Relaxed point defects in ZnMg2O3 (C2/m)

Each is one defect in a periodic cell, named by the atoms that it adds and removes. Nearby atoms may have rearranged, and its site needn't be the most stable one. Unless it was free, the lattice is the bulk crystal's, which may come from another functional.

One Zn vacancy (Mg32O48Zn15, charge +2), loosely relaxed in r2SCAN+rVV10:
95
Lattice="3.4486 0 -9.7252 -5.1679 -8.9462 0.0019 -5.1679 8.9462 0.0019" pbc="T T T"
Mg -1.714 -4.562 -9.715
Zn -4.268 -3.052 -9.721
Zn 0.84 -2.97 -9.701
Zn -1.692 -1.511 -9.709
Mg -4.195 -0.128 -9.679
Zn -1.706 1.5 -9.712
Zn 1.003 2.91 -9.711
Mg -1.697 4.432 -9.715
Zn -1.734 7.259 -9.715
Mg 0.842 0.056 -9.637
Zn -4.298 3.1 -9.604
O -6.115 0.145 -8.781
O -3.525 1.459 -8.551
O -3.413 -4.484 -8.475
O -0.868 -2.982 -8.476
O -3.489 -1.498 -8.451
O 1.73 -1.449 -8.491
O -0.89 -0.018 -8.477
O -0.909 2.998 -8.471
O -3.384 4.523 -8.477
O -0.849 5.961 -8.466
O -0.789 -5.863 -8.439
O 1.586 1.473 -8.392
Mg -2.562 -6.018 -7.357
Mg 0.003 -4.438 -7.271
Mg -2.569 -3.001 -7.284
Mg -0.018 -1.497 -7.274
Mg -2.599 -0.006 -7.28
Mg 2.497 0.058 -7.3
Mg -0.038 1.519 -7.262
Mg -5.176 1.6 -7.313
Mg -2.58 2.996 -7.279
Mg 0.012 4.435 -7.293
Mg -2.583 5.994 -7.28
Mg -5.108 -1.623 -7.203
O -6.862 -1.42 -6.166
O -4.369 0.005 -6.183
O -4.316 -5.953 -6.054
O -1.749 -4.487 -6.076
O -4.279 -3.032 -6.087
O -1.737 -1.473 -6.08
O -6.869 1.468 -6.127
O -1.734 1.468 -6.086
O -4.266 3.02 -6.106
O -1.746 4.505 -6.101
O -4.295 5.965 -6.096
O 0.811 -0.014 -6.048
Zn -3.451 -7.443 -4.866
Mg -3.449 -4.484 -4.869
Zn -6.03 -2.983 -4.86
Zn -0.869 -3.001 -4.87
Zn -3.445 -1.494 -4.863
Mg -6.013 0.012 -4.907
Zn -3.434 1.5 -4.87
Zn -6.009 3.002 -4.904
Zn -0.884 3.023 -4.872
Mg -3.446 4.485 -4.867
Zn -3.442 7.456 -4.893
Mg -0.878 0.001 -4.843
O -5.116 1.477 -3.661
O -5.167 -4.419 -3.646
O -2.625 -3.047 -3.616
O -0.06 -1.495 -3.592
O -5.162 -1.438 -3.633
O -7.728 0.045 -3.575
O -2.503 0.001 -3.557
O -2.59 3.03 -3.64
O -5.158 4.457 -3.619
O -2.613 5.997 -3.629
O -2.639 -6.002 -3.54
O 0.03 1.455 -3.507
Mg -4.426 -5.846 -2.491
Mg -1.786 -1.622 -2.512
Mg -6.726 1.522 -2.546
Mg -4.312 8.834 -2.541
Mg -4.325 -2.958 -2.431
Mg -6.879 -1.482 -2.44
Mg -4.262 0.011 -2.429
Mg -1.711 1.604 -2.417
Mg -4.271 2.988 -2.426
Mg -6.909 4.436 -2.425
Mg -1.751 4.526 -2.435
Mg -4.317 5.961 -2.445
O -6.057 -5.843 -1.321
O -6.101 0.05 -1.255
O -6.036 5.946 -1.257
O -3.471 -4.526 -1.233
O -6.007 -2.944 -1.234
O -8.617 -1.402 -1.238
O -3.373 -1.444 -1.238
O -3.411 1.47 -1.24
O -6.075 2.966 -1.233
O -3.495 4.506 -1.24
O -0.668 0.138 -1.038
O -4.841 -7.997 -0.252

One Zn vacancy (Mg32O48Zn15, charge +4), loosely relaxed in r2SCAN+rVV10:
95
Lattice="3.4486 0 -9.7252 -5.1679 -8.9462 0.0019 -5.1679 8.9462 0.0019" pbc="T T T"
Zn 0.847 -2.964 -9.693
Zn -1.702 -1.501 -9.712
Mg -4.193 -0.155 -9.707
Zn -1.753 1.482 -9.707
Mg -1.71 4.411 -9.715
Zn -1.711 7.175 -9.696
Mg -1.672 -4.418 -9.618
Mg 0.781 0.05 -9.603
Zn 0.809 2.913 -9.602
Zn -4.295 3.101 -9.598
O -6.246 0.133 -9.101
O -3.59 1.443 -8.575
O -3.417 -4.497 -8.486
O -0.871 -2.946 -8.46
O -3.509 -1.507 -8.456
O 1.734 -1.436 -8.519
O -0.921 -0.004 -8.471
O -0.936 2.985 -8.456
O -3.389 4.527 -8.477
O -0.844 5.934 -8.462
O -0.793 -5.8 -8.39
O 1.561 1.477 -8.395
Mg -2.578 -6.021 -7.352
Mg -2.578 -2.998 -7.261
Mg -0.036 -1.489 -7.259
Mg -2.622 -0.015 -7.277
Mg 2.485 0.057 -7.314
Mg -5.167 1.639 -7.283
Mg -2.587 3.011 -7.265
Mg 0.003 4.434 -7.268
Mg -2.584 5.994 -7.276
Mg 0.015 -4.399 -7.243
Mg -5.108 -1.641 -7.187
Mg -0.06 1.502 -7.23
O -6.866 -1.423 -6.19
O -4.383 0.007 -6.203
O -6.865 1.459 -6.161
O -1.747 -4.486 -6.075
O -4.288 -3.048 -6.075
O -1.749 -1.478 -6.073
O -1.759 1.469 -6.067
O -4.271 3.034 -6.102
O -1.747 4.507 -6.093
O -4.295 5.981 -6.093
O -4.325 -5.968 -6.04
O 0.805 -0.013 -6.04
Zn -3.44 -7.459 -4.881
Mg -3.442 -4.494 -4.873
Zn -6.026 -2.986 -4.861
Zn -0.87 -3.007 -4.863
Zn -3.45 -1.505 -4.863
Mg -6.013 -0.002 -4.93
Zn -3.475 1.49 -4.919
Zn -6.016 3.009 -4.901
Zn -0.89 3.028 -4.891
Mg -3.453 4.492 -4.868
Zn -3.423 7.451 -4.918
Mg -0.882 -0.027 -4.836
O -5.095 1.462 -3.666
O -2.605 -6.027 -3.566
O -5.181 -4.481 -3.603
O -2.63 -3.086 -3.612
O -5.162 -1.474 -3.638
O -0.067 -1.499 -3.56
O -7.707 0.036 -3.598
O -2.527 -0.043 -3.579
O -2.57 3.051 -3.617
O -5.15 4.452 -3.612
O -2.608 5.995 -3.645
O -0.009 1.403 -3.418
Mg -6.707 1.498 -2.557
Mg -1.833 1.549 -2.589
Mg -4.238 8.801 -2.559
Mg -4.322 -5.906 -2.544
Mg -1.81 -1.672 -2.534
Mg -6.861 -1.501 -2.456
Mg -1.767 4.573 -2.496
Mg -4.308 5.944 -2.451
Mg -4.317 -2.997 -2.431
Mg -4.263 -0.026 -2.436
Mg -4.276 2.982 -2.435
Mg -6.896 4.413 -2.426
O -8.579 -1.473 -1.261
O -6.08 0.019 -1.258
O -3.346 1.443 -1.255
O -6.018 5.941 -1.251
O -6.019 -6.025 -1.215
O -3.487 -4.552 -1.22
O -5.994 -3.03 -1.234
O -3.366 -1.461 -1.23
O -6.049 2.943 -1.236
O -3.435 4.443 -1.228
O -5.013 -6.812 -0.65
O -0.087 0.333 -0.6
Zn -7.712 -3.052 0.003

One Zn vacancy (Mg32O48Zn15, charge +1, atomic moments summing to 0.9 μB), loosely relaxed in r2SCAN+rVV10:
95
Lattice="3.4486 0 -9.7252 -5.1679 -8.9462 0.0019 -5.1679 8.9462 0.0019" pbc="T T T"
O -0.944 -6.56 -8.568
O -6.12 0.824 -8.62
O -3.388 -4.502 -8.495
O -0.875 -3.098 -8.494
O -3.535 -1.442 -8.49
O 1.755 -1.44 -8.503
O -0.867 -0.048 -8.497
O -3.423 1.483 -8.469
O -0.891 3.032 -8.493
O -3.476 4.454 -8.504
O -0.885 6.018 -8.509
O 1.531 1.487 -8.419
Mg -2.619 -8.846 -7.334
Mg -2.627 -6.065 -7.312
Mg -2.565 -3.013 -7.312
Mg 0.007 -1.491 -7.311
Mg -2.583 -0.019 -7.31
Mg -0.07 1.507 -7.279
Mg -2.575 2.989 -7.306
Mg 0.007 4.448 -7.308
Mg -2.566 6.021 -7.313
Mg -5.101 -1.615 -7.209
Mg -5.1 4.545 -7.223
Mg -5.042 1.514 -7.112
O -1.708 -4.534 -6.171
O -6.844 -1.413 -6.196
O -4.317 -5.953 -6.09
O -4.266 -3.048 -6.108
O -1.711 -1.505 -6.127
O -4.331 -0.039 -6.119
O 0.826 -0.003 -6.103
O -6.879 1.47 -6.063
O -1.737 1.465 -6.102
O -4.276 3.038 -6.111
O -1.742 4.51 -6.121
O -4.266 5.987 -6.113
Mg -3.449 -4.502 -4.867
Zn -6.03 -2.992 -4.856
Zn -0.861 -2.982 -4.858
Zn -3.436 -1.498 -4.855
Mg -6.04 -0.015 -4.871
Mg -0.866 -0.007 -4.852
Zn -6.037 2.988 -4.853
Mg -3.435 4.487 -4.867
Zn -3.452 7.488 -4.865
Zn -3.455 -7.456 -4.841
Zn -3.4 1.487 -4.803
Zn -0.862 2.987 -4.847
O -2.593 -5.935 -3.643
O -5.156 -4.467 -3.63
O -2.607 -3.026 -3.637
O -5.192 -1.483 -3.645
O -0.018 -1.48 -3.634
O -7.734 -0.023 -3.645
O -2.572 -0.017 -3.637
O -5.163 1.462 -3.645
O -0.024 1.467 -3.62
O -2.604 3.014 -3.639
O -5.145 4.476 -3.648
O -2.611 5.968 -3.632
Mg -1.752 -1.528 -2.46
Mg -6.857 1.504 -2.479
Mg -1.753 4.489 -2.457
Mg -4.331 5.983 -2.45
Mg -4.348 -8.899 -2.365
Mg -4.335 -6.028 -2.376
Mg -1.736 -4.497 -2.443
Mg -4.328 -2.981 -2.447
Mg -6.908 -1.484 -2.433
Mg -4.301 -0.013 -2.432
Mg -1.682 1.492 -2.362
Mg -4.294 2.969 -2.434
O -8.478 1.489 -1.358
O -6.099 -5.866 -1.307
O -6.046 -2.967 -1.253
O -3.454 -1.51 -1.25
O -0.942 -0.105 -1.305
O -6.041 -0.005 -1.258
O -3.441 1.464 -1.253
O -5.996 3 -1.266
O -6.042 5.9 -1.266
O -3.509 -4.512 -1.218
O -8.644 -1.432 -1.195
O -3.478 4.493 -1.236
Mg -5.252 -4.481 -0.104
Mg -7.769 0.115 -0.054
Zn -7.77 2.907 -0.067
Zn -5.273 7.444 -0.126
Zn -7.776 -2.97 -0.015
Zn -2.621 -3.01 -0.03
Zn -5.183 -1.476 -0.027
Mg -2.539 0.03 -0.015
Zn -5.157 1.49 -0.009
Zn -2.497 2.919 -0.009
Mg -5.18 4.458 -0.021

One Zn vacancy (Mg32O48Zn15, charge +3, atomic moments summing to 0.9 μB), loosely relaxed in r2SCAN+rVV10:
95
Lattice="3.4486 0 -9.7252 -5.1679 -8.9462 0.0019 -5.1679 8.9462 0.0019" pbc="T T T"
Zn 0.84 -2.972 -9.683
Zn -1.697 -1.501 -9.707
Mg -4.232 -0.153 -9.695
Zn -1.743 1.474 -9.703
Mg -1.716 4.4 -9.71
Zn -1.724 7.15 -9.695
Mg -1.676 -4.47 -9.634
Mg 0.854 0.046 -9.609
Zn 0.847 2.907 -9.608
Zn -4.344 3.099 -9.593
O -6.276 0.126 -9.073
O -3.588 1.442 -8.568
O -3.419 -4.492 -8.481
O -0.882 -2.956 -8.46
O -3.509 -1.502 -8.452
O 1.708 -1.471 -8.475
O -0.903 -0.009 -8.477
O -0.932 2.98 -8.46
O -3.392 4.516 -8.472
O -0.85 5.918 -8.452
O -0.795 -5.8 -8.37
O 1.567 1.484 -8.382
Mg -2.566 -6.02 -7.356
Mg -2.582 -2.995 -7.268
Mg -0.027 -1.494 -7.261
Mg -2.619 -0.016 -7.283
Mg 2.508 0.049 -7.335
Mg -5.184 1.641 -7.296
Mg -2.594 3 -7.272
Mg 0.002 4.434 -7.274
Mg -2.594 5.987 -7.264
Mg 0.005 -4.411 -7.236
Mg -5.123 -1.633 -7.202
Mg -0.052 1.498 -7.24
O -6.868 -1.427 -6.168
O -4.386 0.006 -6.202
O -1.755 -4.478 -6.066
O -4.29 -3.037 -6.079
O -1.746 -1.475 -6.07
O -6.867 1.453 -6.149
O -1.756 1.461 -6.083
O -4.267 3.026 -6.086
O -1.749 4.498 -6.092
O -4.301 5.969 -6.074
O -4.322 -5.961 -6.046
O 0.81 -0.019 -6.044
Zn -3.441 -7.467 -4.893
Mg -3.441 -4.482 -4.886
Zn -6.029 -2.983 -4.864
Zn -0.869 -3.005 -4.858
Zn -3.448 -1.499 -4.862
Mg -6.013 0.002 -4.919
Zn -3.459 1.489 -4.907
Zn -6.016 3.008 -4.899
Zn -0.888 3.012 -4.896
Mg -3.448 4.486 -4.86
Zn -3.442 7.458 -4.882
Mg -0.876 -0.02 -4.838
O -5.091 1.461 -3.661
O -2.59 -6.014 -3.577
O -5.168 -4.454 -3.626
O -2.627 -3.071 -3.618
O -5.158 -1.456 -3.63
O -2.511 -0.026 -3.562
O -7.729 0.053 -3.567
O -2.571 3.049 -3.619
O -5.143 4.454 -3.605
O -2.603 5.992 -3.639
O -0.064 -1.487 -3.545
O -0.019 1.423 -3.501
Mg -4.309 -5.882 -2.595
Mg -6.702 1.505 -2.551
Mg -6.91 -4.382 -2.484
Mg -1.798 -1.667 -2.519
Mg -1.794 1.575 -2.547
Mg -4.291 8.835 -2.492
Mg -4.311 -2.979 -2.427
Mg -6.865 -1.495 -2.446
Mg -4.254 -0.013 -2.422
Mg -4.27 2.977 -2.431
Mg -6.888 4.424 -2.422
Mg -4.298 5.951 -2.441
O -6.05 -5.938 -1.256
O -8.555 -1.48 -1.263
O -6.02 5.912 -1.256
O -3.471 -4.516 -1.234
O -5.985 -3.009 -1.233
O -3.352 -1.451 -1.225
O -6.087 0.028 -1.249
O -3.343 1.448 -1.245
O -6.057 2.941 -1.232
O -3.435 4.441 -1.226
O -4.913 -6.767 -0.883
O -0.271 0.121 -0.589
Zn -7.712 -3.051 0.002

One Zn vacancy (Mg64O96Zn31, charge -2), relaxed in r2SCAN+rVV10:
191
Lattice="12.0601 0 -4.8664 8.6115 8.9462 4.8588 8.6115 -8.9462 4.8588" pbc="T T T"
O 12.994 -0.083 -3.563
Mg 11.229 0.041 -2.51
Mg 13.731 1.5 -2.508
Mg 13.785 -1.512 -2.43
Mg 16.356 -0.001 -2.44
O 17.244 1.472 -1.252
O 17.192 -4.464 -1.246
O 14.657 -3.004 -1.245
O 6.908 -1.478 -1.246
O 12.066 -1.479 -1.234
O 17.243 -1.468 -1.249
O 4.301 -0.013 -1.238
O 9.442 -0.009 -1.226
O 14.63 -0.002 -1.225
O 6.902 1.469 -1.245
O 12.071 1.47 -1.25
O 14.666 3.001 -1.234
O 17.202 4.469 -1.243
Zn 18.225 -6.046 -0.01
Mg 10.335 -4.475 0.002
Mg 15.523 -4.483 -0.005
Zn 7.759 -2.985 -0.004
Zn 12.915 -2.986 -0.002
Zn 18.099 -3.018 -0.014
Zn 5.152 -1.481 0
Zn 10.339 -1.479 -0.019
Zn 15.51 -1.489 -0.003
Mg 2.514 0.039 0
Mg 7.747 -0.001 0
Mg 12.918 0.001 -0.016
Mg 18.088 -0.002 -0.006
Zn 5.14 1.494 -0.013
Zn 10.331 1.488 -0.032
Zn 15.491 1.49 -0.023
Zn 7.749 2.988 -0.004
Zn 12.915 2.986 -0.031
Zn 18.083 2.99 -0.011
Mg 15.508 4.475 -0.002
Zn 18.109 5.985 -0.018
O 11.19 -5.935 1.228
O 16.334 -5.939 1.242
O 8.642 -4.463 1.22
O 13.804 -4.465 1.23
O 18.975 -4.469 1.234
O 6.018 -3 1.24
O 11.183 -3.001 1.246
O 16.353 -2.998 1.242
O 21.519 -2.983 1.238
O 3.45 -1.482 1.247
O 8.6 -1.469 1.246
O 13.767 -1.467 1.245
O 18.933 -1.469 1.24
O 6.056 0.003 1.239
O 11.221 0.005 1.234
O 16.392 0.004 1.235
O 21.555 0.005 1.228
O 3.437 1.465 1.25
O 8.599 1.471 1.246
O 13.764 1.472 1.242
O 18.935 1.472 1.24
O 6.018 3.002 1.246
O 11.183 3 1.241
O 16.354 3.001 1.244
O 21.518 2.999 1.237
O 8.638 4.473 1.238
O 13.806 4.471 1.235
O 18.971 4.47 1.231
O 11.18 5.942 1.248
O 16.354 5.939 1.242
O 21.524 5.926 1.242
O 18.931 7.473 1.241
O 18.843 -7.477 1.301
O 21.565 -5.866 1.303
Mg 12.069 -7.443 2.423
Mg 17.214 -7.443 2.429
Mg 14.642 -5.97 2.426
Mg 19.83 -6.017 2.353
Mg 6.884 -4.466 2.423
Mg 12.049 -4.486 2.439
Mg 17.234 -4.486 2.412
Mg 22.399 -4.466 2.429
Mg 4.308 -2.973 2.432
Mg 9.469 -2.979 2.432
Mg 14.642 -2.971 2.426
Mg 19.814 -2.979 2.42
Mg 6.89 -1.499 2.431
Mg 12.054 -1.504 2.426
Mg 17.229 -1.504 2.426
Mg 22.394 -1.499 2.421
Mg 9.475 -0.001 2.424
Mg 14.642 0.004 2.426
Mg 19.808 -0.001 2.427
Mg 6.886 1.503 2.426
Mg 12.057 1.505 2.422
Mg 17.226 1.505 2.43
Mg 22.397 1.503 2.426
Mg 4.29 2.971 2.418
Mg 9.474 2.972 2.426
Mg 14.642 2.969 2.426
Mg 19.809 2.972 2.426
Mg 24.994 2.971 2.434
Mg 6.889 4.472 2.429
Mg 12.054 4.475 2.426
Mg 17.229 4.475 2.426
Mg 22.395 4.472 2.423
Mg 9.465 5.988 2.439
Mg 14.642 5.976 2.426
Mg 19.818 5.988 2.412
Mg 12.051 7.452 2.432
Mg 17.232 7.452 2.42
Mg 14.642 8.94 2.426
Mg 9.453 -6.017 2.499
O 7.718 -5.866 3.549
O 10.441 -7.477 3.551
O 12.95 -5.939 3.609
O 18.094 -5.935 3.624
O 10.309 -4.469 3.617
O 15.48 -4.465 3.621
O 20.641 -4.463 3.632
O 7.764 -2.983 3.614
O 12.931 -2.998 3.61
O 18.101 -3.001 3.606
O 23.265 -3 3.611
O 10.351 -1.469 3.611
O 15.516 -1.467 3.606
O 20.684 -1.469 3.606
O 25.834 -1.482 3.604
O 7.729 0.005 3.624
O 12.892 0.004 3.616
O 18.063 0.005 3.617
O 23.227 0.003 3.613
O 10.349 1.472 3.612
O 15.519 1.472 3.609
O 20.685 1.472 3.606
O 25.846 1.465 3.602
O 7.766 2.999 3.615
O 12.93 3.001 3.608
O 18.101 3.001 3.61
O 23.265 3.002 3.606
O 10.312 4.47 3.621
O 15.478 4.471 3.616
O 20.645 4.473 3.614
O 7.759 5.926 3.61
O 12.929 5.939 3.61
O 18.103 5.942 3.603
O 10.353 7.473 3.61
Mg 18.948 -4.475 4.849
Zn 11.059 -6.046 4.861
Mg 8.612 -4.559 4.859
Mg 13.761 -4.483 4.856
Zn 11.185 -3.018 4.866
Zn 16.369 -2.986 4.854
Zn 21.525 -2.985 4.856
Zn 8.612 -1.508 4.859
Zn 13.774 -1.489 4.854
Zn 18.945 -1.48 4.871
Zn 24.132 -1.481 4.851
Mg 11.196 -0.002 4.857
Mg 16.365 0.001 4.868
Mg 21.536 -0.001 4.852
Mg 26.769 0.039 4.852
Zn 8.612 1.49 4.859
Zn 13.793 1.49 4.875
Zn 18.952 1.488 4.883
Zn 24.143 1.494 4.865
Zn 11.2 2.99 4.863
Zn 16.368 2.986 4.882
Zn 21.535 2.988 4.856
Mg 8.612 4.496 4.859
Mg 13.776 4.475 4.854
Zn 11.175 5.985 4.869
Zn 8.611 7.616 4.859
O 12.092 -4.464 6.098
O 14.627 -3.004 6.097
O 12.04 -1.469 6.101
O 17.218 -1.479 6.085
O 22.376 -1.478 6.098
O 14.654 -0.002 6.077
O 19.841 -0.009 6.077
O 24.982 -0.013 6.089
O 12.04 1.472 6.104
O 17.212 1.47 6.101
O 22.381 1.469 6.096
O 14.617 3.001 6.085
O 12.081 4.469 6.095
Mg 12.915 -2.973 7.286
Mg 15.498 -1.512 7.281
Mg 12.927 -0.001 7.291
Mg 18.054 0.041 7.361
Mg 15.552 1.5 7.36
O 16.289 -0.083 8.415

One Zn vacancy (Mg64O96Zn31), relaxed in r2SCAN+rVV10:
191
Lattice="12.0601 0 -4.8664 8.6115 8.9462 4.8588 8.6115 -8.9462 4.8588" pbc="T T T"
O 12.85 0.752 -3.728
Mg 11.159 0.102 -2.459
Mg 16.37 -2.976 -2.428
Mg 13.839 -1.59 -2.331
Mg 13.908 1.506 -2.231
O 17.231 -1.469 -1.25
O 12.101 -1.41 -1.307
O 17.195 -4.462 -1.242
O 14.667 -3.026 -1.226
O 6.908 -1.474 -1.242
O 4.3 -0.007 -1.233
O 9.442 -0.006 -1.213
O 14.626 -0.028 -1.218
O 6.893 1.467 -1.233
O 12.074 1.473 -1.175
O 17.238 1.469 -1.232
O 14.676 3.029 -1.224
O 17.2 4.468 -1.243
Zn 18.213 -6.055 -0.009
Mg 10.336 -4.471 -0.006
Mg 15.525 -4.498 0.003
Zn 7.754 -2.977 -0.008
Zn 12.918 -3.003 0.023
Zn 18.08 -3.02 -0.012
Zn 5.153 -1.469 -0.004
Zn 10.331 -1.472 -0.011
Zn 15.53 -1.5 0.03
Mg 7.746 -0.004 0.007
Mg 12.906 -0.009 0.023
Mg 18.1 -0.009 0
Mg 2.558 0.12 -0.04
Zn 5.173 1.494 -0.002
Zn 10.323 1.486 0.022
Zn 20.676 1.486 0
Zn 7.752 2.989 0.009
Zn 12.903 2.988 0.038
Zn 18.105 2.99 0.005
Mg 10.336 4.462 -0.006
Mg 15.526 4.483 0.024
Zn 18.075 5.972 -0.018
Zn 15.55 1.488 0.054
O 21.454 -6.616 1.162
O 11.198 -5.923 1.209
O 16.328 -5.936 1.249
O 8.64 -4.454 1.215
O 13.805 -4.47 1.236
O 19.027 -4.517 1.229
O 21.525 -3.116 1.234
O 5.988 -2.981 1.235
O 11.185 -2.994 1.239
O 16.369 -3.008 1.249
O 8.595 -1.469 1.248
O 13.769 -1.479 1.244
O 18.948 -1.495 1.233
O 6.052 -0.004 1.245
O 16.402 -0.007 1.244
O 21.553 -0.024 1.228
O 18.943 1.468 1.243
O 21.518 3.017 1.238
O 8.638 4.47 1.242
O 13.807 4.477 1.24
O 18.981 4.492 1.227
O 11.187 5.938 1.247
O 16.37 5.946 1.25
O 21.517 6.034 1.229
O 18.99 7.515 1.23
O 18.777 -7.472 1.323
O 3.35 -1.412 1.26
O 11.22 -0.011 1.253
O 3.473 1.48 1.278
O 8.598 1.468 1.257
O 13.784 1.468 1.25
O 6.021 3.003 1.252
O 11.182 3.007 1.264
O 16.363 3.006 1.253
Mg 12.085 -7.441 2.382
Mg 17.173 -7.443 2.441
Mg 19.764 -6.074 2.408
Mg 14.642 -5.97 2.425
Mg 6.864 -4.468 2.396
Mg 12.053 -4.49 2.427
Mg 17.235 -4.498 2.42
Mg 9.466 -2.973 2.413
Mg 14.647 -2.982 2.434
Mg 19.823 -3.01 2.416
Mg 24.981 -2.969 2.426
Mg 6.886 -1.498 2.429
Mg 12.054 -1.51 2.44
Mg 17.242 -1.516 2.437
Mg 22.4 -1.501 2.427
Mg 4.321 -0.002 2.428
Mg 9.469 -0.005 2.437
Mg 14.646 -0.005 2.444
Mg 19.813 -0.013 2.43
Mg 24.984 -0.002 2.427
Mg 6.892 1.501 2.438
Mg 12.06 1.501 2.444
Mg 17.241 1.503 2.448
Mg 22.399 1.499 2.427
Mg 4.326 2.973 2.432
Mg 9.473 2.972 2.44
Mg 14.649 2.973 2.447
Mg 19.813 2.977 2.429
Mg 24.99 2.969 2.435
Mg 6.889 4.467 2.425
Mg 12.051 4.48 2.444
Mg 17.238 4.482 2.438
Mg 22.398 4.464 2.426
Mg 9.466 5.979 2.417
Mg 14.645 5.985 2.434
Mg 19.819 6.013 2.414
Mg 12.049 7.462 2.434
Mg 17.233 7.46 2.422
Mg 14.64 8.939 2.426
Mg 9.452 -6.021 2.48
Mg 22.454 -4.411 2.515
O 10.474 -7.456 3.503
O 7.708 -5.861 3.532
O 12.954 -5.937 3.609
O 18.088 -5.942 3.644
O 10.29 -4.5 3.649
O 15.482 -4.47 3.627
O 20.681 -4.535 3.572
O 7.753 -2.975 3.6
O 12.92 -3.013 3.616
O 18.122 -3.022 3.602
O 23.282 -2.986 3.633
O 10.339 -1.486 3.623
O 15.52 -1.481 3.61
O 20.698 -1.502 3.598
O 25.841 -1.487 3.609
O 7.724 0.003 3.627
O 12.892 -0.005 3.622
O 18.072 -0.006 3.616
O 23.229 0 3.611
O 10.346 1.469 3.623
O 15.524 1.47 3.613
O 20.687 1.467 3.601
O 25.846 1.464 3.6
O 7.763 2.998 3.621
O 12.928 3.006 3.613
O 18.108 3.008 3.609
O 23.265 2.999 3.606
O 10.305 4.489 3.632
O 15.479 4.482 3.621
O 20.658 4.503 3.603
O 7.752 5.914 3.598
O 12.917 5.958 3.62
O 18.121 5.965 3.601
O 10.316 7.514 3.662
Mg 8.532 -4.484 4.745
Zn 8.518 7.468 4.74
Zn 11.167 -6.057 4.805
Mg 21.541 -0.006 4.847
Zn 21.541 2.986 4.844
Mg 13.769 -4.486 4.853
Zn 11.183 -3.019 4.859
Zn 16.372 -2.997 4.851
Zn 21.533 -2.973 4.883
Zn 8.607 -1.502 4.855
Zn 13.773 -1.493 4.853
Zn 18.945 -1.483 4.864
Zn 24.132 -1.461 4.857
Mg 11.198 -0.008 4.863
Mg 16.368 -0.003 4.867
Mg 26.765 0.051 4.853
Zn 13.794 1.489 4.88
Zn 18.956 1.489 4.878
Zn 24.143 1.493 4.863
Zn 11.204 2.989 4.868
Zn 16.369 2.986 4.881
Mg 8.61 4.483 4.856
Mg 13.768 4.48 4.854
Zn 11.183 5.999 4.864
O 12.023 -4.523 6.103
O 14.605 -3.018 6.096
O 12.03 -1.491 6.105
O 17.217 -1.488 6.085
O 22.377 -1.477 6.105
O 14.648 -0.007 6.075
O 19.843 -0.021 6.069
O 24.979 -0.021 6.095
O 12.034 1.47 6.104
O 17.21 1.47 6.094
O 22.389 1.466 6.091
O 14.607 3.007 6.079
O 12.066 4.492 6.099
Mg 15.481 -1.509 7.254
Mg 18.054 0.054 7.353
Mg 15.546 1.5 7.352
O 16.291 -0.093 8.414
